Relaxed structures: Fm-3m Au(100) on C2/m CuNbO3(110)

5 cells of Au(100) on 1 of CuNbO3(110), with [031] along [1-10]; the film is strained by +3.1% and −2.8% in the plane and −0.1% along its normal. The learned potential PET-MAD placed the film on the substrate, for up to three pairs of terminations. DFT then relaxed up to 6 Å on each side of the interface, with the rest of the substrate held and the rest of the film rigid, and the same atoms of each slab alone.

The interface (30 Au, 16 Cu, 16 Nb and 48 O atoms), relaxed in r2SCAN+rVV10:
110
Lattice="6.34 0 0 0.1782 6.6822 0 0 0 50.4" pbc="T T F"
O 2.152 4.808 6.691
O 4.489 3.447 7.127
Cu 2.86 6.419 7.12
Cu 5.193 5.119 7.229
O 0.738 2.466 7.344
O 5.731 0.064 7.474
O 3.358 1.391 7.536
Nb 2.476 3.261 7.582
Nb 5.354 1.785 7.868
O 2.53 3.653 9.383
O 5.346 2.052 9.742
O 1.981 6.176 10.7
O 4.552 4.629 11.042
Nb 2.528 4.519 11.134
Cu 2.633 0.952 11.347
O 0.779 3.616 11.422
Nb 5.434 2.862 11.472
Cu 5.243 6.211 11.749
O 3.383 2.518 11.908
O 5.878 1.107 12.316
O 2.688 4.675 13.144
O 5.197 3.278 13.537
Cu 3.493 6.256 13.714
O 1.441 2.174 14.045
Nb 3.146 2.921 14.003
Cu 5.905 4.859 14.132
Nb 6.042 1.322 14.338
O 4.01 1.157 14.408
O 0.354 6.335 14.801
O 3.314 3.71 15.681
O 5.967 2.222 16.076
O 2.766 6.279 16.957
O 5.272 4.775 17.35
Nb 3.24 4.61 17.419
Cu 3.376 1.073 17.626
O 1.5 3.758 17.712
Nb 6.135 3.011 17.755
Cu 5.967 6.359 18.043
O 4.085 2.654 18.221
O 0.253 1.257 18.614
O 3.404 4.825 19.442
O 5.912 3.428 19.834
Cu 4.208 6.406 20.012
O 2.157 2.324 20.343
Nb 3.862 3.071 20.3
Cu 0.28 5.009 20.429
Nb 0.417 1.472 20.636
O 4.725 1.307 20.705
O 1.069 6.485 21.099
O 4.03 3.86 21.979
O 0.342 2.372 22.374
O 3.481 6.429 23.254
O 5.987 4.925 23.647
Nb 3.955 4.76 23.717
Cu 4.092 1.224 23.923
O 2.216 3.908 24.01
Nb 0.51 3.161 24.052
Cu 0.342 6.509 24.341
O 4.8 2.804 24.518
O 0.969 1.407 24.911
O 4.119 4.975 25.739
O 0.279 3.583 26.138
Cu 4.937 6.553 26.288
O 2.886 2.469 26.618
Nb 4.578 3.23 26.617
Cu 1.017 5.152 26.702
Nb 1.141 1.588 26.928
O 5.441 1.455 26.98
O 1.836 6.607 27.363
O 4.67 4.034 28.328
O 1.083 2.476 28.637
Nb 4.595 4.263 30.237
Nb 1.093 2.731 30.476
O 2.852 3.573 30.624
O 0.244 4.583 30.611
O 4.316 6.009 30.575
O 5.453 2.433 30.769
O 1.575 1.102 31.182
Cu 1.071 6.096 31.24
Cu 4.535 0.874 31.689
Au 5.101 2.938 33.442
Au 1.337 4.272 33.427
Au 3.877 5.61 33.418
Au 6.259 0.223 33.543
Au 2.585 1.621 33.462
Au 4.388 0.925 35.522
Au 0.654 2.259 35.467
Au 3.205 3.621 35.46
Au 5.766 4.895 35.484
Au 2.01 6.273 35.5
Au 6.278 0.242 37.528
Au 2.509 1.604 37.542
Au 5.088 2.919 37.533
Au 1.316 4.258 37.536
Au 3.885 5.588 37.54
Au 4.394 0.914 39.58
Au 0.626 2.251 39.58
Au 3.197 3.587 39.58
Au 5.769 4.924 39.58
Au 2.001 6.26 39.58
Au 6.275 0.237 41.645
Au 2.506 1.574 41.645
Au 5.078 2.91 41.645
Au 1.31 4.247 41.645
Au 3.881 5.583 41.645
Au 4.392 0.908 43.682
Au 0.623 2.244 43.682
Au 3.195 3.58 43.682
Au 5.767 4.917 43.682
Au 1.998 6.253 43.682

The slab of C2/m CuNbO3(110) alone (16 Cu, 16 Nb and 48 O atoms), relaxed in r2SCAN+rVV10:
80
Lattice="6.34 0 0 0.1782 6.6822 0 0 0 38.4" pbc="T T F"
O 2.152 4.808 6.863
O 4.489 3.447 7.298
Cu 2.86 6.419 7.292
Cu 5.193 5.119 7.401
O 0.738 2.466 7.516
O 5.731 0.064 7.646
O 3.358 1.391 7.707
Nb 2.476 3.261 7.754
Nb 5.354 1.785 8.04
O 2.53 3.653 9.555
O 5.346 2.052 9.913
O 1.981 6.176 10.871
O 4.552 4.629 11.214
Nb 2.528 4.519 11.306
Cu 2.633 0.952 11.518
Nb 5.434 2.862 11.643
O 0.779 3.616 11.593
Cu 5.243 6.211 11.921
O 3.383 2.518 12.08
O 5.878 1.107 12.488
O 2.688 4.675 13.316
O 5.197 3.278 13.708
Cu 3.493 6.256 13.886
O 1.441 2.174 14.217
Nb 3.146 2.921 14.174
Cu 5.905 4.859 14.303
Nb 6.042 1.322 14.51
O 4.01 1.157 14.579
O 0.354 6.335 14.973
O 3.314 3.71 15.853
O 5.967 2.222 16.248
O 2.766 6.279 17.128
O 5.272 4.775 17.521
Nb 3.24 4.61 17.591
Cu 3.376 1.073 17.797
Nb 6.135 3.011 17.927
O 1.5 3.758 17.884
Cu 5.967 6.359 18.215
O 4.085 2.654 18.392
O 0.253 1.257 18.785
O 3.404 4.825 19.613
O 5.912 3.428 20.006
Cu 4.208 6.406 20.184
O 2.157 2.324 20.514
Nb 3.862 3.071 20.472
Cu 0.28 5.009 20.601
Nb 0.417 1.472 20.808
O 4.725 1.307 20.877
O 1.069 6.485 21.27
O 4.03 3.86 22.151
O 0.342 2.372 22.546
O 3.481 6.429 23.426
O 5.987 4.925 23.819
Nb 3.955 4.76 23.889
Cu 4.092 1.224 24.095
Nb 0.51 3.161 24.224
O 2.216 3.908 24.182
Cu 0.342 6.509 24.513
O 4.8 2.804 24.69
O 0.969 1.407 25.083
O 4.119 4.975 25.911
O 0.279 3.578 26.316
Cu 4.94 6.549 26.466
O 2.878 2.463 26.772
Nb 4.569 3.216 26.76
Cu 1.01 5.152 26.873
Nb 1.132 1.604 27.116
O 5.441 1.45 27.168
O 1.817 6.614 27.53
O 4.658 3.981 28.49
O 1.134 2.487 28.84
Nb 4.602 4.302 30.369
O 4.272 6.062 30.542
Nb 1.155 2.851 30.673
Cu 4.789 0.984 30.837
O 0.236 4.703 30.828
O 2.88 3.68 30.943
O 5.494 2.626 31.073
Cu 0.954 6.356 31.125
O 1.481 1.291 31.52

The strained slab of Fm-3m Au(100) alone (30 Au atoms), relaxed in r2SCAN+rVV10:
30
Lattice="6.34 0 0 0.1782 6.6822 0 0 0 24" pbc="T T F"
Au 6.258 0.241 6.923
Au 2.49 1.578 6.923
Au 5.061 2.914 6.923
Au 1.293 4.251 6.923
Au 3.865 5.587 6.923
Au 4.373 0.909 8.938
Au 0.605 2.245 8.938
Au 3.176 3.582 8.938
Au 5.748 4.918 8.938
Au 1.98 6.255 8.938
Au 6.257 0.242 10.984
Au 2.489 1.578 10.984
Au 5.06 2.914 10.984
Au 1.292 4.251 10.984
Au 3.864 5.587 10.984
Au 4.375 0.912 13.028
Au 0.606 2.248 13.028
Au 3.178 3.585 13.028
Au 5.75 4.921 13.028
Au 1.981 6.258 13.028
Au 6.256 0.235 15.093
Au 2.487 1.571 15.093
Au 5.059 2.908 15.093
Au 1.291 4.244 15.093
Au 3.862 5.581 15.093
Au 4.372 0.905 17.13
Au 0.604 2.241 17.13
Au 3.176 3.578 17.13
Au 5.747 4.914 17.13
Au 1.979 6.251 17.13

The interface (30 Au, 16 Cu, 16 Nb and 48 O atoms), relaxed in r2SCAN+rVV10:
110
Lattice="6.34 0 0 0.1782 6.6822 0 0 0 50.4" pbc="T T F"
O 5.029 2.11 6.934
O 1.868 6.198 8.004
O 4.343 4.659 8.191
O 0.819 3.576 8.303
Nb 5.327 2.837 8.449
Cu 2.504 1.007 8.607
Nb 2.397 4.598 8.649
Cu 5.104 6.234 8.914
O 3.296 2.572 9.161
O 5.754 1.14 9.497
O 2.518 4.735 10.524
O 5.162 3.301 10.769
Cu 3.436 6.253 11.075
O 1.467 2.174 11.208
Nb 3.247 2.834 11.252
Cu 5.875 4.878 11.328
Nb 6.096 1.383 11.486
O 4.009 1.133 11.711
O 0.35 6.369 11.911
O 3.314 3.71 12.884
O 5.967 2.222 13.279
O 2.766 6.279 14.159
Nb 3.24 4.61 14.622
O 5.272 4.775 14.553
Cu 3.376 1.073 14.829
O 1.5 3.758 14.915
Nb 6.135 3.011 14.958
Cu 5.967 6.359 15.246
O 4.085 2.654 15.424
O 0.253 1.257 15.816
O 3.404 4.825 16.644
O 5.912 3.428 17.037
Cu 4.208 6.406 17.215
O 2.157 2.324 17.546
Nb 3.862 3.071 17.503
Cu 0.28 5.009 17.632
Nb 0.417 1.472 17.839
O 4.725 1.307 17.908
O 1.069 6.485 18.301
O 4.03 3.86 19.182
O 0.342 2.372 19.577
O 3.481 6.429 20.457
Nb 3.955 4.76 20.92
O 5.987 4.925 20.85
Cu 4.092 1.224 21.126
O 2.216 3.908 21.213
Nb 0.51 3.161 21.255
Cu 0.342 6.509 21.544
O 4.8 2.804 21.721
O 0.969 1.407 22.114
O 4.119 4.975 22.942
O 0.287 3.578 23.335
Cu 4.924 6.556 23.512
O 2.872 2.474 23.843
Nb 4.577 3.221 23.801
Cu 0.996 5.159 23.93
Nb 1.133 1.622 24.136
O 5.44 1.457 24.206
O 1.784 6.635 24.599
O 4.745 4.01 25.48
O 1.058 2.522 25.874
O 4.181 6.602 26.748
O 0.346 5.093 27.114
Nb 4.629 4.927 27.216
Cu 4.8 1.391 27.41
Nb 1.181 3.351 27.542
O 2.903 4.081 27.515
Cu 1.014 6.681 27.783
O 5.502 2.968 27.998
O 1.659 1.548 28.37
O 4.857 5.14 29.201
O 1.013 3.708 29.637
Cu 5.459 0.015 29.847
Nb 5.291 3.388 30.119
Nb 1.871 1.719 30.338
O 3.51 2.7 30.258
Cu 1.78 5.22 30.363
O 6.17 1.597 30.492
O 2.531 0.068 30.623
O 5.552 4.245 31.673
Au 1.7 2.39 33.073
Au 0.867 5.181 33.055
Au 5.578 1.034 33.231
Au 4.113 3.704 33.349
Au 3.25 6.519 33.265
Au 6.237 3.114 35.203
Au 5.108 5.715 35.196
Au 1.095 0.448 35.254
Au 3.683 1.754 35.284
Au 2.404 4.472 35.303
Au 5.564 1.103 37.309
Au 1.773 2.435 37.282
Au 4.341 3.787 37.286
Au 0.573 5.111 37.313
Au 3.18 6.47 37.291
Au 1.095 0.442 39.34
Au 3.667 1.778 39.34
Au 6.239 3.115 39.34
Au 2.47 4.451 39.34
Au 5.042 5.787 39.34
Au 5.548 1.101 41.405
Au 1.78 2.438 41.405
Au 4.351 3.774 41.405
Au 0.583 5.11 41.405
Au 3.155 6.447 41.405
Au 1.093 0.435 43.442
Au 3.665 1.771 43.442
Au 6.236 3.108 43.442
Au 2.468 4.444 43.442
Au 5.04 5.78 43.442
